Relaxed structures from a DFT study of interstitial Ni at the As core of the 30° Shockley partial in GaAs (F-43m)

They can include metastable forms and reference structures, such as a clean host or a free molecule. Learned potentials proposed many of the starting structures, and made any amorphous part.

The defect in the dipole's cell (As288Ga288Ni, charge -2), relaxed in r2SCAN:
577
Lattice="21.4436 -19.6645 0.9696 20.3312 19.6645 -0.8532 0 0 16.0337" pbc="T T T"
As 12.498 9.403 -0.37
Ga 28.733 10.255 -0.284
As 17.195 6.128 -0.193
As 24.157 6.127 -0.157
Ga 19.514 6.94 -0.158
Ga 26.462 6.95 -0.208
As 19.494 9.395 -0.169
As 26.437 9.401 -0.209
Ga 14.831 10.211 -0.241
Ga 21.812 10.213 -0.16
As 14.859 12.673 -0.212
As 21.821 12.668 -0.122
Ga 17.192 13.485 -0.136
Ga 24.135 13.496 -0.144
As 24.173 15.949 -0.069
As 17.256 15.94 -0.05
Ga 19.589 16.774 -0.022
As 12.907 -0.432 0.133
Ga 15.161 0.391 0.054
Ga 26.863 -2.857 0.229
Ga 12.949 -2.881 0.28
As 31.646 -3.586 0.388
Ga 10.729 -6.189 0.499
Ga 31.627 -6.069 0.487
As 10.696 -3.773 0.527
As 8.407 -6.978 0.606
Ga 6.157 -2.883 0.736
Ga 34.002 -2.809 0.856
As 6.299 -0.419 0.873
Ga 4.022 0.413 0.983
As 41.216 -0.426 1.093
Ga 38.932 0.41 1.155
As 4.233 2.876 1.206
As 34.162 -0.367 1.275
Ga 6.583 3.697 1.261
Ni 9.463 -0.608 1.414
As 6.64 6.156 1.356
Ga 34.491 3.748 1.501
As 34.53 6.188 1.531
Ga 8.99 6.926 1.541
Ga 11.331 10.251 1.607
As 11.396 2.762 1.659
As 32.191 2.996 1.67
As 13.683 6.108 1.711
Ga 29.911 7.005 1.668
As 29.897 9.441 1.692
Ga 13.706 3.636 1.783
Ga 27.681 3.683 1.844
As 27.625 6.138 1.786
Ga 16.007 6.933 1.795
Ga 22.994 6.94 1.847
As 16.001 9.394 1.776
As 22.968 9.393 1.84
Ga 18.326 10.209 1.832
Ga 25.278 10.215 1.804
As 25.278 12.663 1.842
As 30.044 -0.408 1.948
As 18.435 2.853 1.897
As 25.384 2.857 1.903
Ga 20.743 3.67 1.91
As 20.683 6.123 1.854
As 18.344 12.667 1.87
Ga 20.666 13.489 1.89
As 23.224 -0.42 2.038
Ga 18.589 0.402 2.048
Ga 25.522 0.404 2.001
As 20.716 15.944 1.975
Ga 23.037 16.781 1.959
As 16.308 -0.423 2.082
Ga 11.522 0.287 2.067
As 18.731 -16.791 2.205
Ga 21.046 -15.962 2.173
As 21.111 -13.505 2.247
Ga 21.103 -6.139 2.25
As 21.047 -3.687 2.18
Ga 16.4 -2.874 2.203
Ga 23.357 -2.871 2.183
Ga 16.502 -12.669 2.307
Ga 23.433 -12.687 2.256
As 16.507 -10.221 2.329
As 23.454 -10.229 2.283
Ga 18.815 -9.406 2.285
Ga 25.779 -9.414 2.325
As 18.793 -6.954 2.266
As 25.771 -6.957 2.299
Ga 14.16 -6.147 2.342
As 14.111 -3.701 2.287
As 28.055 -3.679 2.277
Ga 30.375 -2.821 2.313
Ga 28.097 -6.136 2.369
Ga 32.171 0.656 2.371
As 30.453 -10.258 2.472
Ga 11.885 -9.435 2.454
As 11.873 -7.003 2.482
As 32.796 -6.935 2.527
Ga 9.542 -2.785 2.531
Ga 7.253 -6.17 2.629
As 7.278 -3.737 2.699
Ga 35.138 -6.152 2.75
As 35.193 -3.694 2.838
Ga 37.549 -2.892 2.933
Ga 7.495 0.417 2.906
As 2.836 -0.417 2.964
Ga 0.555 0.414 3.018
As 37.788 -0.439 3.142
Ga 35.507 0.364 3.24
As 7.738 2.864 3.272
As 35.617 2.853 3.455
As 9.594 -0.505 3.648
Ga 10.135 3.562 3.571
As 10.158 6.06 3.578
Ga 33.384 6.991 3.556
As 12.495 9.398 3.639
Ga 31.085 3.85 3.685
As 31.053 6.264 3.675
Ga 12.485 6.918 3.684
Ga 28.742 10.23 3.72
As 14.931 2.83 3.824
As 28.843 2.863 3.836
As 17.191 6.12 3.814
As 24.162 6.125 3.849
Ga 19.51 6.936 3.85
Ga 26.467 6.951 3.797
As 19.492 9.391 3.838
As 26.437 9.399 3.796
Ga 14.825 10.214 3.767
Ga 21.809 10.211 3.847
As 14.848 12.678 3.799
As 21.919 2.852 3.924
Ga 17.242 3.663 3.879
Ga 24.219 3.671 3.901
As 21.818 12.666 3.884
Ga 17.181 13.485 3.877
Ga 24.133 13.493 3.859
As 24.172 15.947 3.939
As 26.631 -0.421 4.049
Ga 22.065 0.401 4.033
Ga 28.915 0.382 3.973
As 17.235 15.942 3.971
Ga 19.565 16.775 3.992
As 12.838 -0.445 4.122
As 19.776 -0.419 4.052
Ga 15.119 0.376 4.072
As 22.184 -16.786 4.17
Ga 17.58 -15.966 4.227
Ga 24.517 -15.958 4.181
As 17.582 -3.693 4.205
As 24.535 -3.692 4.211
Ga 19.879 -2.871 4.175
Ga 26.851 -2.866 4.245
As 17.643 -13.507 4.294
As 24.588 -13.499 4.262
Ga 19.955 -12.686 4.259
Ga 26.922 -12.686 4.324
As 19.97 -10.229 4.286
As 26.953 -10.222 4.345
Ga 15.353 -9.41 4.345
Ga 22.287 -9.413 4.284
As 15.334 -6.966 4.331
As 22.27 -6.958 4.263
Ga 17.634 -6.142 4.273
Ga 24.59 -6.145 4.287
Ga 12.947 -2.889 4.301
As 13.054 -10.242 4.431
As 29.301 -6.934 4.4
As 31.661 -3.584 4.393
Ga 29.289 -9.41 4.45
Ga 10.719 -6.189 4.504
Ga 31.632 -6.068 4.493
As 10.671 -3.76 4.492
As 8.405 -6.997 4.607
Ga 6.154 -2.873 4.718
Ga 34.041 -2.847 4.849
As 6.231 -0.403 4.863
Ga 32.255 0.651 4.854
Ga 3.972 0.422 4.999
As 41.154 -0.424 5.122
Ga 38.867 0.41 5.196
As 4.22 2.881 5.215
As 34.376 -0.433 5.27
Ga 6.578 3.692 5.267
As 6.636 6.151 5.372
Ga 34.513 3.751 5.48
As 34.539 6.189 5.539
Ga 8.987 6.92 5.542
As 32.229 2.975 5.633
Ga 11.329 10.249 5.614
As 11.376 2.762 5.67
As 13.675 6.096 5.717
Ga 29.907 7.006 5.708
As 29.897 9.439 5.714
Ga 13.71 3.623 5.786
Ga 27.672 3.685 5.823
As 27.62 6.139 5.795
Ga 16.003 6.924 5.801
As 15.997 9.386 5.782
As 22.965 9.388 5.846
Ga 18.323 10.201 5.839
Ga 25.275 10.204 5.811
As 25.267 12.651 5.848
As 30.244 -0.351 5.942
As 18.442 2.852 5.902
As 25.378 2.856 5.912
Ga 20.748 3.669 5.917
As 20.684 6.122 5.86
Ga 22.995 6.937 5.852
As 18.342 12.658 5.875
Ga 20.662 13.482 5.895
Ga 18.616 0.402 6.042
Ga 25.487 0.402 6.04
As 20.708 15.937 5.977
Ga 23.023 16.776 5.957
As 16.342 -0.43 6.063
As 23.201 -0.423 6.066
As 18.714 -16.79 6.218
Ga 21.032 -15.959 6.185
As 21.046 -3.689 6.195
Ga 16.421 -2.881 6.205
Ga 23.354 -2.873 6.196
Ga 11.645 0.336 6.151
As 21.104 -13.502 6.257
Ga 16.508 -12.668 6.314
Ga 23.427 -12.68 6.267
As 16.51 -10.221 6.341
As 23.454 -10.222 6.293
Ga 18.817 -9.407 6.296
Ga 25.78 -9.407 6.337
As 18.795 -6.956 6.28
As 25.778 -6.947 6.308
Ga 14.175 -6.17 6.346
Ga 21.104 -6.141 6.262
As 14.136 -3.724 6.278
As 28.078 -3.659 6.281
Ga 30.403 -2.784 6.312
Ga 28.107 -6.122 6.376
As 30.451 -10.263 6.48
Ga 11.893 -9.466 6.451
As 11.892 -7.041 6.457
As 32.791 -6.936 6.538
Ga 7.241 -6.197 6.625
Ga 9.557 -3.03 6.573
As 7.237 -3.76 6.699
Ga 35.131 -6.152 6.77
As 35.175 -3.692 6.874
Ga 7.329 0.409 6.915
Ga 37.526 -2.881 6.954
As 2.795 -0.422 6.964
Ga 0.532 0.42 7.019
As 9.521 -0.628 7.187
As 37.701 -0.42 7.197
Ga 35.409 0.442 7.33
As 7.752 2.836 7.277
As 35.598 2.9 7.479
Ga 10.151 3.573 7.599
As 10.154 6.064 7.586
Ga 33.381 6.981 7.569
As 12.494 9.397 7.645
Ga 31.087 3.729 7.672
As 31.074 6.179 7.676
Ga 12.486 6.918 7.691
Ga 28.731 10.233 7.727
As 14.946 2.839 7.83
As 28.815 2.885 7.835
As 17.195 6.125 7.821
Ga 26.461 6.941 7.808
As 19.491 9.391 7.847
As 26.433 9.391 7.805
Ga 14.828 10.207 7.775
As 14.854 12.669 7.805
Ga 29.002 0.441 7.907
As 21.918 2.851 7.936
Ga 17.255 3.67 7.883
Ga 24.22 3.672 7.912
As 24.155 6.124 7.859
Ga 19.514 6.937 7.857
Ga 21.808 10.207 7.855
As 21.811 12.661 7.892
Ga 17.186 13.481 7.881
Ga 24.124 13.481 7.865
As 24.146 15.933 7.94
As 26.703 -0.409 8.027
As 17.245 15.937 7.969
Ga 19.575 16.772 8
As 12.961 -0.467 8.105
As 19.749 -0.42 8.078
Ga 15.208 0.395 8.052
Ga 22.041 0.399 8.057
As 22.178 -16.783 8.178
Ga 17.578 -15.96 8.244
Ga 24.511 -15.951 8.189
As 17.576 -3.693 8.222
As 24.544 -3.684 8.219
Ga 19.875 -2.871 8.188
Ga 26.863 -2.858 8.246
As 17.641 -13.503 8.307
As 24.584 -13.495 8.272
Ga 19.953 -12.684 8.272
Ga 26.921 -12.689 8.337
As 19.973 -10.228 8.297
Ga 22.289 -9.41 8.295
As 15.328 -6.97 8.35
As 22.276 -6.955 8.273
Ga 17.63 -6.145 8.286
Ga 24.595 -6.139 8.296
Ga 12.994 -2.923 8.288
As 26.951 -10.225 8.356
Ga 15.348 -9.418 8.358
As 29.297 -6.937 8.41
As 31.645 -3.586 8.405
As 13.044 -10.242 8.452
Ga 29.287 -9.413 8.458
Ga 10.743 -6.304 8.486
Ga 31.626 -6.069 8.504
As 10.761 -3.899 8.476
As 8.4 -7.001 8.609
Ga 6.117 -2.9 8.728
Ga 34.001 -2.809 8.874
As 6.14 -0.427 8.871
Ga 3.901 0.436 8.991
As 41.182 -0.428 9.133
Ga 38.908 0.411 9.185
As 4.219 2.882 9.22
As 34.164 -0.367 9.295
Ga 6.592 3.67 9.279
As 6.639 6.136 9.38
Ga 34.491 3.746 9.524
As 34.531 6.186 9.559
Ga 8.987 6.918 9.556
Ga 11.33 10.247 9.623
As 9.572 -0.632 9.742
As 11.425 2.795 9.676
As 32.191 2.996 9.689
As 13.688 6.12 9.724
Ga 29.912 7.002 9.686
As 29.897 9.439 9.71
Ga 13.74 3.658 9.795
As 27.625 6.138 9.804
Ga 16.015 6.936 9.811
As 16.002 9.396 9.793
Ga 18.327 10.209 9.849
Ga 25.277 10.208 9.819
As 18.436 2.853 9.914
As 25.385 2.857 9.921
Ga 20.745 3.669 9.926
Ga 27.681 3.682 9.862
As 20.683 6.122 9.87
Ga 22.994 6.938 9.864
As 22.967 9.39 9.855
As 18.343 12.666 9.887
As 25.272 12.656 9.851
Ga 20.665 13.485 9.908
As 30.046 -0.408 9.966
Ga 11.765 0.371 10.046
Ga 25.525 0.405 10.021
As 20.712 15.94 9.991
Ga 23.031 16.773 9.974
As 16.293 -0.422 10.108
As 23.228 -0.42 10.062
Ga 18.583 0.403 10.071
As 18.722 -16.79 10.226
Ga 21.035 -15.958 10.195
As 21.05 -3.688 10.203
Ga 16.414 -2.874 10.222
Ga 23.359 -2.871 10.203
As 21.105 -13.502 10.268
Ga 16.503 -12.671 10.328
Ga 23.427 -12.683 10.279
As 23.452 -10.226 10.303
Ga 18.816 -9.408 10.306
Ga 25.777 -9.411 10.346
As 18.797 -6.957 10.29
As 25.77 -6.954 10.318
Ga 21.106 -6.14 10.27
As 14.127 -3.711 10.309
As 28.055 -3.678 10.294
Ga 30.375 -2.821 10.331
As 16.508 -10.223 10.353
Ga 14.166 -6.16 10.361
Ga 28.096 -6.135 10.387
Ga 9.572 -3.012 10.411
Ga 32.172 0.656 10.39
As 30.451 -10.265 10.488
Ga 11.887 -9.445 10.479
As 11.876 -7.011 10.506
As 32.795 -6.938 10.544
Ga 7.247 -6.192 10.632
As 7.259 -3.753 10.684
Ga 35.136 -6.154 10.768
Ga 7.495 0.395 10.761
As 35.19 -3.696 10.857
Ga 37.547 -2.894 10.955
As 2.812 -0.426 10.992
Ga 0.537 0.417 11.05
As 37.781 -0.441 11.175
Ga 35.503 0.362 11.267
As 7.804 2.817 11.274
As 35.616 2.851 11.478
Ga 10.184 3.576 11.615
As 10.165 6.067 11.594
Ga 33.381 7 11.581
Ga 31.086 3.853 11.704
As 31.053 6.268 11.696
Ga 12.494 6.923 11.704
As 12.497 9.402 11.655
Ga 28.743 10.237 11.735
As 14.93 2.848 11.846
As 17.192 6.123 11.832
Ga 26.468 6.955 11.814
As 26.438 9.405 11.814
Ga 14.829 10.216 11.785
As 14.851 12.68 11.817
As 21.918 2.854 11.942
As 28.844 2.865 11.854
Ga 17.25 3.666 11.898
Ga 24.22 3.673 11.919
As 24.162 6.127 11.866
Ga 19.512 6.937 11.867
As 19.494 9.392 11.855
Ga 21.812 10.212 11.864
As 21.824 12.667 11.9
Ga 17.185 13.486 11.895
Ga 24.141 13.491 11.876
As 24.188 15.946 11.945
Ga 28.917 0.384 11.991
As 17.241 15.942 11.989
Ga 19.573 16.773 12.014
As 19.767 -0.418 12.074
As 26.634 -0.42 12.067
Ga 15.071 0.398 12.078
Ga 22.059 0.402 12.052
As 22.183 -16.785 12.187
Ga 17.577 -15.966 12.249
Ga 24.518 -15.958 12.202
As 17.578 -3.69 12.23
As 24.536 -3.69 12.231
Ga 19.877 -2.87 12.195
As 12.766 -0.438 12.156
As 17.643 -13.508 12.316
As 24.587 -13.5 12.282
Ga 19.953 -12.686 12.281
Ga 26.924 -12.691 12.344
As 19.971 -10.23 12.307
Ga 22.286 -9.412 12.305
As 22.272 -6.958 12.284
Ga 17.632 -6.14 12.292
Ga 24.59 -6.143 12.306
Ga 12.942 -2.889 12.297
Ga 26.852 -2.865 12.263
As 26.953 -10.226 12.36
Ga 15.351 -9.407 12.366
As 15.33 -6.962 12.357
As 29.301 -6.936 12.416
As 31.66 -3.586 12.41
As 13.049 -10.229 12.464
Ga 29.289 -9.412 12.466
Ga 10.691 -6.142 12.493
Ga 31.631 -6.07 12.51
As 10.65 -3.686 12.491
As 8.396 -6.985 12.622
Ga 6.177 -2.891 12.739
As 6.376 -0.43 12.814
Ga 34.04 -2.848 12.867
Ga 4.074 0.41 12.947
Ga 32.253 0.652 12.875
As 41.165 -0.426 13.158
Ga 38.876 0.41 13.225
As 4.251 2.87 13.217
As 34.371 -0.435 13.293
Ga 6.611 3.664 13.282
As 6.65 6.134 13.374
Ga 34.511 3.752 13.499
As 34.539 6.191 13.558
Ga 8.993 6.922 13.564
Ga 11.331 10.25 13.633
As 11.397 2.788 13.705
As 32.228 2.977 13.652
As 13.683 6.114 13.739
Ga 29.907 7.019 13.726
As 29.894 9.455 13.734
Ga 13.72 3.646 13.817
Ga 27.673 3.69 13.84
As 27.622 6.146 13.813
Ga 16.01 6.934 13.821
As 16.003 9.395 13.799
Ga 25.278 10.211 13.831
As 18.436 2.855 13.923
As 25.378 2.859 13.929
Ga 20.745 3.669 13.936
As 20.684 6.123 13.878
Ga 22.995 6.939 13.87
As 22.968 9.391 13.865
Ga 18.329 10.208 13.857
As 18.352 12.665 13.892
As 25.273 12.659 13.869
Ga 20.674 13.489 13.914
As 30.243 -0.351 13.96
As 20.733 15.944 13.992
Ga 23.057 16.782 13.975
As 16.291 -0.419 14.076
As 23.201 -0.422 14.081
Ga 18.581 0.403 14.051
Ga 25.487 0.405 14.056
As 18.719 -16.79 14.237
Ga 21.038 -15.962 14.205
As 21.044 -3.688 14.213
Ga 16.397 -2.871 14.219
Ga 23.353 -2.872 14.213
Ga 11.608 0.359 14.189
As 21.107 -13.505 14.276
Ga 16.507 -12.665 14.333
Ga 23.429 -12.684 14.288
As 23.456 -10.225 14.311
Ga 18.816 -9.405 14.315
As 18.793 -6.954 14.298
As 25.779 -6.947 14.324
Ga 21.102 -6.139 14.28
As 14.106 -3.698 14.302
As 28.078 -3.66 14.298
Ga 30.403 -2.784 14.329
As 16.508 -10.218 14.361
Ga 25.781 -9.406 14.352
Ga 14.156 -6.145 14.359
Ga 28.108 -6.122 14.393
As 30.454 -10.262 14.495
Ga 11.876 -9.409 14.469
As 11.855 -6.966 14.479
As 32.793 -6.936 14.555
Ga 9.544 -2.929 14.59
Ga 7.247 -6.183 14.656
As 7.253 -3.75 14.726
Ga 35.133 -6.151 14.787
As 35.178 -3.691 14.891
Ga 7.452 0.418 14.896
Ga 37.53 -2.882 14.972
As 2.907 -0.418 14.956
Ga 0.612 0.413 15.022
As 9.589 -0.586 15.144
As 37.702 -0.421 15.217
Ga 35.41 0.443 15.348
As 7.766 2.853 15.305
As 35.601 2.9 15.494
Ga 10.157 3.586 15.639
As 10.159 6.076 15.605
Ga 33.376 6.996 15.578
Ga 31.086 3.734 15.688
As 31.072 6.185 15.691
Ga 12.488 6.925 15.715
Ga 29.001 0.443 15.924
As 14.94 2.841 15.856
As 28.815 2.887 15.851
Ga 17.247 3.672 15.906
Ga 24.22 3.675 15.929
As 26.703 -0.409 16.042
As 21.917 2.853 15.953
As 19.739 -0.418 16.08
Ga 22.033 0.4 16.066
As 22.2 -16.788 16.189
Ga 24.534 -15.968 16.203
As 17.563 -3.688 16.233
As 24.545 -3.684 16.235
Ga 19.864 -2.869 16.201
Ga 17.581 -15.961 16.261
As 17.643 -13.503 16.323
As 24.595 -13.506 16.284
Ga 19.955 -12.684 16.289
Ga 26.929 -12.692 16.341
As 19.974 -10.228 16.313
Ga 22.29 -9.41 16.311
As 22.276 -6.955 16.289
Ga 17.62 -6.138 16.298
Ga 24.596 -6.139 16.311
As 26.954 -10.227 16.364
Ga 15.342 -9.406 16.372
As 15.316 -6.958 16.36
As 29.298 -6.936 16.426
As 13.035 -10.223 16.456
Ga 29.289 -9.412 16.473
